Relaxed structures: InAs/Al0.5625Ga0.4375Sb on In0.6875Ga0.3125As(001)

Each layer is strained to the substrate's lattice, and an alloy is one quasirandom cell.

Bulk InAs, strained in its (001) plane (InAs), relaxed in r2SCAN+rVV10:
{"group": "I-4m2", "cell": {"a": 4.207, "c": 6.241}, "sites": [["As", "2b", 0, 0, 0.5], ["In", "2d", 0, 0.5, 0.75]]}

Bulk Al0.5625Ga0.4375Sb, strained in its (001) plane (9 Al, 7 Ga and 16 Sb atoms), relaxed in r2SCAN+rVV10:
32
Lattice="8.4146 0 0 0 8.4146 0 0 0 12.6359" pbc="T T T"
Ga 4.213 4.213 0.799
Al 8.41 4.213 0.794
Al 4.213 8.41 0.803
Al 8.41 8.409 0.8
Sb 6.311 -0.001 2.399
Sb 2.11 4.216 2.366
Sb 6.305 4.207 2.381
Sb 2.104 8.405 2.385
Al 2.107 2.112 3.953
Ga 6.308 2.112 3.956
Ga 2.107 6.302 3.951
Ga 6.308 6.302 3.953
Sb 4.216 2.111 5.532
Sb 8.406 2.113 5.527
Sb -0.001 6.302 5.514
Sb 4.208 6.304 5.518
Ga 4.213 4.213 7.095
Ga 8.409 4.214 7.094
Al 4.213 8.41 7.103
Al 8.409 8.41 7.102
Sb 2.105 0 8.682
Sb 2.103 4.208 8.657
Sb 6.311 4.215 8.671
Sb 6.309 8.405 8.696
Al 2.106 2.111 10.262
Al 6.309 2.11 10.266
Al 2.105 6.303 10.258
Ga 6.307 6.301 10.261
Sb 4.215 6.302 11.847
Sb 8.406 6.309 11.836
Sb 0 2.105 11.85
Sb 4.207 2.112 11.861

A superlattice of the two layers (13 Al, 24 As, 11 Ga, 24 In and 24 Sb atoms), relaxed in r2SCAN:
96
Lattice="8.4146 0 0 0 8.4146 0 0 0 37.6663" pbc="T T T"
In 4.209 4.209 0.776
In 8.412 4.209 0.774
In 4.209 8.411 0.776
In 8.412 8.411 0.769
As 2.103 4.206 2.333
As 6.311 4.208 2.337
As 2.102 8.413 2.331
As 6.313 8.411 2.335
In 2.103 2.102 3.897
In 6.311 2.102 3.898
In 2.103 6.31 3.897
In 6.311 6.31 3.901
As 0 2.102 5.459
As 4.207 2.102 5.458
As 0.001 6.31 5.461
As 4.206 6.31 5.46
In 0 4.206 7.022
In 4.207 4.206 7.021
In 0 8.414 7.022
In 4.206 8.414 7.022
As 2.103 -0.001 8.583
As 2.103 4.206 8.583
As 6.31 4.206 8.583
As 6.31 8.414 8.583
In 2.103 2.103 10.145
In 6.311 2.103 10.145
In 2.103 6.31 10.145
In 6.311 6.31 10.145
As 0 2.103 11.706
As 4.207 2.103 11.706
As 0 6.31 11.707
As 4.207 6.31 11.706
In 0 -0.001 13.269
In 4.206 -0.001 13.267
In 0 4.206 13.268
In 4.206 4.206 13.268
As 2.104 0 14.831
As 6.309 0.001 14.828
As 2.103 4.206 14.83
As 6.311 4.205 14.828
In 2.107 2.104 16.392
In 6.307 2.104 16.391
In 2.107 6.309 16.39
In 6.307 6.31 16.384
As -0.001 2.1 17.971
As 4.208 2.107 17.977
As 4.21 6.309 17.971
As 8.411 6.315 17.965
Al -0.001 4.211 19.283
Ga 4.212 4.212 19.325
Al 4.209 8.412 19.302
Al 8.413 8.412 19.301
Sb 6.31 0.001 20.894
Sb 2.099 4.212 20.875
Sb 6.319 4.207 20.885
Sb 2.104 8.411 20.887
Ga 2.105 6.305 22.448
Al 2.106 2.109 22.458
Ga 6.309 2.109 22.455
Ga 6.309 6.307 22.451
Sb 4.217 2.111 24.033
Sb 8.405 2.112 24.032
Sb 0 6.309 24.015
Sb 4.207 6.31 24.016
Ga 4.215 4.218 25.593
Ga 8.407 4.218 25.593
Al 4.214 8.412 25.606
Al 8.408 8.413 25.608
Sb 2.106 0.002 27.185
Sb 2.104 4.208 27.155
Sb 6.311 4.214 27.172
Sb 6.309 8.406 27.201
Al 2.107 2.115 28.761
Al 6.309 2.111 28.768
Al 2.105 6.302 28.756
Ga 6.308 6.299 28.762
Sb 0.002 2.107 30.349
Sb 4.214 6.306 30.343
Sb 8.407 6.309 30.334
Sb 4.207 2.115 30.359
Ga 4.216 4.218 31.933
Al 8.412 4.214 31.929
Al 4.213 8.412 31.933
Al 8.41 8.409 31.929
Sb 6.312 0.001 33.525
Sb 2.112 4.214 33.502
Sb 6.307 4.207 33.518
Sb 2.104 8.406 33.51
Al 2.108 2.105 35.087
Ga 6.308 2.106 35.094
Ga 2.107 6.307 35.085
Ga 6.308 6.308 35.09
Sb 8.411 2.107 36.644
Sb 0.001 6.307 36.635
Sb 4.207 6.31 36.642
Sb 4.212 2.103 36.651
